Relaxed structures: amorphous Ta48Al27Hf25 oxide

A learned potential made each cell by melting and quenching, and DFT then relaxed it at 0 K.

A cell of the glass, with its volume free (Al9Hf8O67Ta15), relaxed in r2SCAN+rVV10:
99
Lattice="10.6564 0 0 0 10.6564 0 0 0 10.6564" pbc="T T T"
Ta 7.203 6.311 0.075
O 3.408 3.647 0.174
O 8.161 8.098 0.328
Ta 7.091 3.107 0.381
O 5.907 4.596 0.37
O 0.857 1.605 0.521
O 6.065 1.43 0.661
O 1.136 6.412 0.788
O 8.373 4.707 1.048
O 1.015 9.482 1.02
O 3.843 6.197 1.154
O 3.214 1.03 1.314
Hf 9.397 9.158 1.726
Al 4.866 0.836 1.824
O 6.893 6.605 1.945
O 5.167 9.839 2.18
Hf 1.433 0.557 2.261
O 8.927 2.165 2.42
O 6.694 3.397 2.407
Ta 0.681 6.302 2.535
O 9.848 7.404 2.492
O 10.544 4.54 2.585
Ta 8.687 3.972 2.783
O 7.807 9.498 2.83
Ta 3.694 6.243 2.932
O 2.366 4.886 3.048
O 10.227 10.546 2.971
O 2.193 7.473 3.212
O 4.948 1.645 3.362
O 0.868 1.998 3.535
O 5.045 7.515 3.464
Al 6.585 6.237 3.642
Ta 6.131 9.102 3.553
O 2.506 10.223 3.675
O 5.164 5.07 3.756
Hf 9.448 1.365 4.224
Ta 5.513 3.136 4.209
O 7.862 5.075 4.176
Hf 1.255 3.778 4.377
O 7.336 2.55 4.737
O 9.686 3.406 4.733
O 3.491 3.304 4.827
O 0.57 5.694 4.802
O 0.194 8.496 4.753
O 7.008 7.519 4.878
Ta 1.992 8.964 4.91
O 5.734 10.081 5.066
O 8.369 10.635 5.336
O 3.282 7.763 5.569
Al 8.179 3.9 5.659
O 10.504 0.987 5.953
Hf 9.816 9.444 6.227
O 1.452 3.086 6.272
O 5.468 3.265 6.289
Al 0.06 6.396 6.316
Al 6.879 10.512 6.316
O 9.272 7.428 6.43
O 1.402 9.947 6.451
O 7.27 5.233 6.645
O 3.247 5.376 6.588
O 3.177 1.176 6.681
Ta 3.543 3.599 6.801
Ta 7.174 7.114 6.814
Ta 1.283 1.338 7.185
O 5.361 7.086 7.243
O 7.688 9.167 7.214
O 8.209 3.117 7.253
O 1.348 7.185 7.269
O 5.892 0.574 7.545
Ta 3.346 7.368 7.474
Al 4.169 0.171 7.703
O 10.343 5.29 7.653
O 3.859 9.143 7.663
Al 6.581 3.816 7.887
O 10.03 9.741 8.217
O 2.532 2.839 8.379
O 4.885 4.355 8.409
O 10.54 1.977 8.546
Hf 9.51 3.806 8.746
O 7.762 7.206 8.759
O 1.664 0.288 8.965
O 2.908 5.936 9.012
O 6.451 2.563 9.224
Ta 8.431 9.006 9.209
Hf 0.88 6.19 9.324
O 4.215 0.775 9.4
Al 5.993 0.89 9.431
O 7.692 4.692 9.365
O 2.285 8.191 9.372
O 7.107 10.203 9.611
O 10.313 7.824 9.665
Ta 0.927 9.312 9.775
O 0.231 4.482 9.989
O 5.554 6.754 10.023
Ta 4.268 5.147 10.106
Al 10.095 1.337 10.189
Hf 2.661 1.921 10.178
O 8.797 2.455 10.349
O 9.579 10.307 10.55

A cell of the glass, with its volume free (Al8Hf8O68Ta16), relaxed in r2SCAN+rVV10:
100
Lattice="10.863 0 0 0 10.863 0 0 0 10.863" pbc="T T T"
O 5.217 2.845 0.12
O 1.571 3.209 0.182
Al 6.931 5.392 0.205
Hf 1.084 1.107 0.45
Hf 9.245 2.642 0.497
O 9.023 9.272 0.545
O 8.208 6.571 0.635
O 3.081 1.291 0.833
O 7.53 3.848 0.971
O 1.714 5.881 1.033
O 5.428 5.871 1.078
Ta 4.818 7.912 1.162
O 7.965 1.424 1.551
Ta 6.249 2.36 1.586
Al 0.336 6.92 1.561
Hf 7.575 10.214 1.6
O 10.719 2.555 1.729
O 0.487 10.792 1.749
O 1.266 8.426 1.818
O 5.591 0.614 2.047
O 10.333 5.385 1.992
O 6.312 8.742 2.003
O 3.709 9.38 2.02
Al 3.821 0.301 2.126
O 3.306 4.147 2.095
Hf 1.13 4.156 2.137
O 9.925 7.779 2.518
O 3.947 6.963 2.701
Al 10.672 9.466 2.66
Ta 4.759 5.082 2.817
Ta 8.693 6.288 2.892
O 5.687 3.337 3.023
O 6.758 5.77 3.199
O 9.067 10.286 3.17
Ta 2.43 8.26 3.294
O 3.028 0.764 3.608
O 1.581 6.662 3.811
O 1.107 4.059 4.061
O 0.987 9.437 4.076
O 8.078 7.549 4.155
O 9.195 5.146 4.282
O 4.684 5.341 4.676
O 3.31 9.172 4.775
Hf 9.13 0.213 5.014
O 0.219 0.795 5.015
Hf 2.144 0.047 5.142
O 7.161 0.728 5.111
Ta 6.715 6.515 5.135
O 5.635 8.034 5.214
O 9.233 2.377 5.491
Hf 1.233 5.491 5.466
Al 8.856 4.121 5.689
O 7.07 4.529 5.661
O 9.156 9.422 6.075
O 4.381 1.428 6.233
O 2.583 4.172 6.323
O 2.934 6.637 6.251
O 10.835 7.014 6.275
O 10.645 4.276 6.379
Al 4.047 5.21 6.363
Hf 4.067 8.228 6.407
O 1.915 1.664 6.509
Ta 6.15 1.085 6.626
Ta 0.063 2.188 6.565
O 7.987 6.859 6.559
O 5.537 6.113 6.946
Al 3.313 2.671 7.07
Ta 9.466 7.897 7.128
O 2.821 9.922 7.145
O 4.737 3.836 7.32
O 10.077 0.703 7.424
O 8.564 4.274 7.543
Ta 6.555 4.473 7.636
O 6.236 10.389 7.613
O 6.792 2.455 7.693
O 4.547 8.442 8.311
O 0.225 2.865 8.358
Ta 10.256 4.624 8.514
O 1.101 5.429 8.738
O 9.505 6.518 8.683
O 1.862 7.901 8.742
O 10.1 9.084 8.741
O 3.204 2.388 8.853
O 7.762 8.402 8.909
Ta 2.865 9.479 9.024
Al 10.477 10.801 8.958
Ta 6.085 9.386 9.318
O 6.673 5.037 9.396
O 1.357 10.698 9.589
O 3.391 5.04 9.984
O 4.346 10.234 9.971
Ta 2.025 6.464 10.064
O 9.623 4.196 10.192
Ta 9.132 7.82 10.205
O 10.028 1.125 10.262
Ta 3.372 3.202 10.468
O 5.876 7.849 10.459
O 6.892 10.53 10.568
O 0.082 7.246 10.667
O 3.271 7.881 10.724

A cell of the glass, with its volume free (Al9Hf8O67Ta15), relaxed in r2SCAN+rVV10:
99
Lattice="10.6384 0 0 0 10.6384 0 0 0 10.6384" pbc="T T T"
Hf 2.366 5.429 0.103
O 1.364 7.106 0.102
Ta 1.928 8.902 0.066
Al 8.032 6.81 0.217
O 3.723 8.506 0.413
O 10.532 9.417 0.413
O 4.251 2.564 0.49
Ta 6.099 2.683 0.491
Hf 9.774 3.636 0.467
Al 2.571 2.007 0.566
O 2.097 0.23 0.711
O 6.467 7.203 0.817
O 1.638 3.621 0.912
O 6.142 0.924 1.379
O 9.21 7.255 1.458
O 6.226 4.11 1.746
O 3.508 5.14 1.814
O 10.273 2.294 1.989
Ta 9.817 9.057 2.063
O 9.074 4.537 2.169
O 1.59 8.717 2.325
O 7.962 9.489 2.434
O 2.375 2.005 2.48
O 0.9 5.706 2.485
Ta 2.018 0.082 2.71
O 7.784 2.208 2.826
Al 9.691 6.07 2.827
Ta 2.167 4.027 2.94
Al 5.007 4.835 2.867
O 3.786 10.288 2.964
O 10.488 10.637 3.019
Ta 6.699 0.444 3.106
Al 7.763 4.169 3.369
Al 1.493 7.21 3.475
O 10.293 7.743 3.534
Ta 9.546 1.817 3.634
O 5.303 6.511 3.554
O 8.008 6.092 3.652
O 3.868 3.751 3.84
Hf 6.92 7.738 3.904
O 5.912 9.553 4.081
O 2.696 6.089 4.18
O 5.54 1.408 4.286
O 1.019 3.506 4.327
O 6.215 4.063 4.257
O 8.156 0.533 4.447
O 1.948 0.135 4.599
O 9.023 3.482 4.608
O 10.304 5.827 4.891
Hf 4.096 10.456 4.983
O 1.328 7.988 5.227
O 8.511 8.613 5.17
Hf 4.243 6.594 5.335
O 10.255 1.287 5.41
Al 10.453 4.168 5.422
Ta 5.081 3.028 5.523
O 3.715 8.528 5.586
O 3.593 1.723 5.696
Ta 10.068 7.563 5.659
O 6.222 7.397 5.818
Al 1.016 0.433 6.077
Hf 8.761 10.533 6.241
O 4.554 4.803 6.258
O 10.527 9.649 6.529
O 6.559 2.78 6.71
O 8.685 6.66 6.83
O 2.508 10.234 6.849
O 5.101 0.189 6.889
Ta 2.149 8.214 7.042
O 0.252 4.264 7.112
O 1.459 1.823 7.162
O 3.296 6.79 7.332
O 0.433 7.161 7.394
O 7.338 9.52 7.438
O 8.605 1.301 7.648
Ta 7.101 7.499 7.605
O 4.278 2.817 7.681
Ta 3.314 1.213 7.78
O 8.545 4.237 8.017
O 6.156 6.033 8.111
Ta 7.603 2.705 8.368
Hf 4.578 4.781 8.373
Ta 1.084 3.232 8.538
Ta 5.801 10.29 8.547
Hf 9.664 5.818 8.551
O 1.904 8.894 8.842
O 2.639 4.424 8.942
O 5.747 8.407 9.057
O 4.048 0.016 9.152
O 8.386 7.426 9.171
O 6.51 1.15 9.367
O 2.394 1.928 9.382
O 5.994 3.674 9.378
O 10.455 2.398 9.558
O 0.412 4.831 9.716
O 4.196 6.044 9.991
O 8.757 5.31 10.344
O 8.044 2.752 10.462
Al 5.057 7.506 10.505

A cell of the glass, with its volume free (Al9Hf8O67Ta15), relaxed in r2SCAN+rVV10:
99
Lattice="10.8629 0 0 0 10.8629 0 0 0 10.8629" pbc="T T T"
Al 0.681 3.755 0.112
Al 9.987 9.786 0.06
O 2.398 3.791 0.259
O 9.741 0.762 0.353
Ta 4.314 4.398 0.501
O 8.165 6.578 0.607
O 6.131 4.781 0.703
Ta 3.022 7.348 0.745
Ta 10.184 6.614 1.13
O 1.214 7.223 1.22
O 4.842 0.413 1.442
O 10.732 3.16 1.612
O 3.554 5.804 1.713
Ta 6.794 0.534 1.765
Al 7.316 5.405 1.81
O 10.684 9.861 1.786
O 3.745 8.562 1.945
O 1.962 1.171 1.965
O 4.288 3.2 2.089
Hf 10.772 1.115 2.157
O 9.08 5.103 2.16
O 7.136 9.619 2.318
Ta 3.698 1.307 2.622
O 8.435 1.354 2.735
O 9.468 7.824 2.726
O 6.803 4.146 3.126
O 6.853 6.624 3.086
O 6.006 1.702 3.193
Ta 10.278 4.11 3.275
O 0.49 5.636 3.346
Al 3.317 9.043 3.566
Al 5.174 3.544 3.658
Ta 7.567 8.279 3.681
O 1.629 8.412 3.654
Ta 10.627 9.144 3.668
O 0.094 2.4 3.872
O 3.65 10.729 3.895
O 0.135 0.089 3.999
O 3.867 2.449 4.344
Al 1.226 6.821 4.429
Ta 7.573 2.094 4.452
O 8.836 3.893 4.486
O 4.875 5.187 4.46
O 8.906 9.492 4.598
Hf 7.088 5.228 4.947
O 3.924 8.075 4.89
O 6.286 8.817 4.877
O 8.274 6.914 5.128
O 10.776 7.709 5.189
O 2.348 5.848 5.303
O 6.895 0.6 5.386
O 6.342 3.268 5.374
O 9.088 1.564 5.591
Ta 0.225 1.572 5.743
Ta 4.195 6.418 5.733
O 1.941 0.833 5.786
O 0.917 3.435 5.941
Hf 3.712 1.433 6.054
Al 5.444 9.247 6.374
Hf 8.459 10.547 6.42
O 5.989 6.22 6.489
O 10.542 10.631 6.48
Hf 9.551 6.889 6.696
O 8.421 4.884 6.756
O 4.319 10.541 6.793
Ta 1.794 4.68 7.062
O 0.346 5.88 7.077
O 3.193 2.883 7.313
O 6.886 9.615 7.322
O 3.58 5.62 7.428
O 4.515 8.088 7.433
O 9.483 8.681 7.505
O 1.778 9.034 7.622
O 10.824 1.872 7.695
Al 0.159 9.578 7.794
O 8.399 0.564 8.351
Ta 8.213 4.679 8.58
Hf 5.268 6.572 8.634
Ta 3.325 9.697 8.559
O 1.473 4.187 8.801
O 6.432 4.898 8.813
O 8.891 6.417 8.802
O 2.677 0.559 8.915
Ta 9.961 1.443 9.312
Hf 2.679 2.542 9.308
Hf 6.91 10.188 9.306
O 8.957 3.141 9.411
O 6.63 7.833 9.355
O 4.995 10.14 9.424
O 10.724 10.364 9.353
O 4.468 3.096 9.952
O 2.974 8.504 10.022
O 0.713 2.189 10.148
Al 8.275 7.632 10.072
O 4.081 6.139 10.204
O 8.269 9.382 10.512
O 10.1 7.947 10.638
O 6.996 0.812 10.843
O 10.664 5.237 10.859

A cell of the glass, with its volume free (Al8Hf8O68Ta16), relaxed in r2SCAN+rVV10:
100
Lattice="10.9777 0 0 0 10.9777 0 0 0 10.9777" pbc="T T T"
O 5.877 6.658 0.035
Hf 7.38 10.541 0.147
O 1.356 10.202 0.186
Ta 3.445 2.819 0.281
O 0.187 7.623 0.309
O 9.301 10.075 0.38
Ta 3.254 10.328 0.559
O 5.243 10.46 0.729
O 1.966 3.74 1.041
O 2.6 6.482 1.046
Ta 10.873 9.301 0.98
O 10.253 2.6 1.136
O 3.273 1.112 1.213
O 7.292 1.161 1.259
O 5.126 2.923 1.283
O 8.532 5.162 1.393
O 10.949 5.257 1.543
O 7.038 9.049 1.662
Hf 7.322 6.94 1.764
O 3.398 9.43 2.195
O 5.26 7.457 2.275
Ta 9.778 3.932 2.358
Ta 1.906 5.308 2.447
O 9.072 7.652 2.428
Ta 6.182 2.037 2.483
Ta 5.337 9.452 2.511
O 0.125 9.438 2.782
O 7.591 3.258 2.93
O 5.652 0.212 3.293
O 3.607 5.172 3.271
O 0.565 3.966 3.499
O 6.735 5.876 3.479
O 1.331 6.626 3.591
O 8.523 10.581 3.679
O 9.721 2.212 3.951
O 4.86 2.447 3.954
Hf 4.855 6.591 4.021
Hf 9.513 8.807 3.998
Al 7.492 4.497 4.186
O 9.251 4.79 4.262
O 4.978 8.792 4.357
O 7.853 8.24 4.922
Ta 8.904 0.726 5.091
O 7.014 1.203 5.225
O 1.292 1.907 5.227
Ta 10.926 3.1 5.213
O 3.281 7.15 5.212
O 10.494 7.409 5.24
Al 1.366 7.458 5.173
O 1.816 9.185 5.206
Ta 5.117 1.16 5.271
O 10.475 10.571 5.336
Al 3.583 9.08 5.424
O 6.665 3.915 5.549
O 3.624 10.901 5.49
Al 9.72 5.893 5.602
O 5.625 6.626 6.047
Hf 1.358 10.963 6.12
Al 7.241 7.37 6.237
O 10.894 4.785 6.41
O 8.169 5.846 6.415
O 9.751 2.182 6.472
O 4.784 2.222 6.719
O 2.662 4.717 6.846
O 1.563 6.96 6.894
O 8.449 0.06 6.962
Hf 3.781 6.432 7.149
O 3.671 8.664 7.207
Ta 6.827 4.377 7.347
O 2.252 1.504 7.51
O 5.639 10.388 7.548
Hf 3.388 3.103 7.821
O 5.008 4.658 7.821
O 7.501 8.279 7.754
O 0.979 10.384 7.938
O 7.611 2.873 8.031
Ta 0.995 5.552 8.036
Al 7.331 10.116 8.007
Al 8.744 1.48 8.107
O 5.014 7.269 8.746
Ta 4.554 9.347 8.728
O 7.399 5.631 8.764
Al 1.86 0.53 8.933
O 1.357 3.87 8.978
O 2.686 6.28 9.039
O 10.655 6.409 8.964
O 10.16 1.713 9.175
O 7.805 0.334 9.284
O 3.426 10.74 9.432
Ta 6.921 7.253 9.473
O 4.082 2.453 9.553
O 6.383 9.244 9.701
O 9.943 4.298 10.084
O 1.69 1.697 10.279
Ta 0.084 2.828 10.298
O 3.764 8.574 10.514
Ta 3.842 6.498 10.609
O 4.069 4.69 10.779
O 8.308 7.349 10.78
Hf 9.935 6.102 10.928

A cell of the glass, with its volume free (Al9Hf8O67Ta15), relaxed in r2SCAN+rVV10:
99
Lattice="11.0586 0 0 0 11.0586 0 0 0 11.0586" pbc="T T T"
O 3.472 10.333 0.085
Al 4.695 5.359 0.173
O 0.62 2.901 0.364
O 5.614 6.748 0.53
O 10.756 6.822 0.537
O 9.607 0.958 0.678
Al 6.479 8.207 0.704
O 2.061 5.52 0.757
Al 9.032 6.543 0.948
Ta 0.281 0.118 1.022
O 10.547 9.561 1.131
O 8.171 8.094 1.261
O 5.46 9.543 1.292
O 9.093 3.474 1.479
O 4.272 4.452 1.642
O 1.893 10.999 2.047
Hf 1.286 6.572 2.136
Hf 3.551 9.778 2.058
O 2.543 8.134 2.217
Al 9.325 9.037 2.246
O 8.743 5.876 2.554
O 0.244 4.906 2.824
O 4.878 2.131 2.892
Ta 9.631 4.271 3.037
O 10.434 7.798 2.953
O 10.946 0.792 3.218
O 2.3 2.495 3.304
Ta 3.826 3.782 3.308
O 8.8 10.014 3.565
O 2.666 5.436 3.678
O 7.486 1.272 3.758
O 3.567 11.05 3.818
Ta 1.737 0.812 3.946
O 5.956 10.025 3.924
Ta 5.653 0.84 4.005
O 9.625 2.85 4.351
Hf 9.223 0.744 4.493
O 5.154 4.296 4.549
Ta 9.687 7.094 4.542
O 7.877 7.578 4.506
O 1.115 9.969 4.812
O 9.314 5.27 4.886
O 0.669 6.889 5
Al 2.313 6.206 5.202
Hf 7.203 9.251 5.274
O 2.887 7.856 5.422
O 1.322 1.454 5.708
O 3.482 2.981 5.696
O 5.633 1.36 5.766
O 7.291 3.713 5.82
O 9.997 8.307 5.993
O 8.56 10.555 6.037
Ta 0.993 8.698 6.116
Ta 9.207 3.755 6.171
Ta 5.459 3.338 6.282
O 5.5 9.093 6.43
O 9.189 1.86 6.549
O 10.968 4.279 6.615
Al 3.866 8.558 6.677
O 2.502 5.53 6.843
Ta 2.397 2.222 7.139
O 7.739 8.455 7.261
O 5.125 4.769 7.406
O 2.424 9.271 7.365
O 0.051 9.919 7.428
Al 0.918 5.183 7.696
Ta 9.3 9.518 7.739
O 0.564 7.018 7.752
O 4.279 2.298 7.865
O 4.333 7.339 7.863
O 8.691 4.32 7.982
Al 3.837 5.705 8.049
O 2.348 0.73 8.206
O 6.6 2.773 8.212
O 1.793 3.573 8.33
Hf 8.428 1.768 8.429
Hf 6.067 8.279 8.399
O 8.491 10.883 8.733
O 6.716 6.395 8.822
O 4.519 9.73 8.954
O 10.233 2.12 9.162
O 9.698 8.294 9.221
Hf 2.488 10.123 9.308
Ta 7.435 4.78 9.368
O 0.515 5.304 9.488
Ta 5.099 2.431 9.609
Ta 0.171 7.275 9.668
O 3.573 5.353 9.759
O 1.592 8.368 9.953
O 8.087 2.915 10.167
O 6.587 9.035 10.188
O 5.726 0.852 10.308
Hf 1.947 4.081 10.437
O 5.806 4.15 10.363
O 0.981 11.054 10.422
O 3.464 2.694 10.452
Al 5.208 10.22 10.577
O 8.521 5.557 10.662
Ta 9.85 2.603 10.966
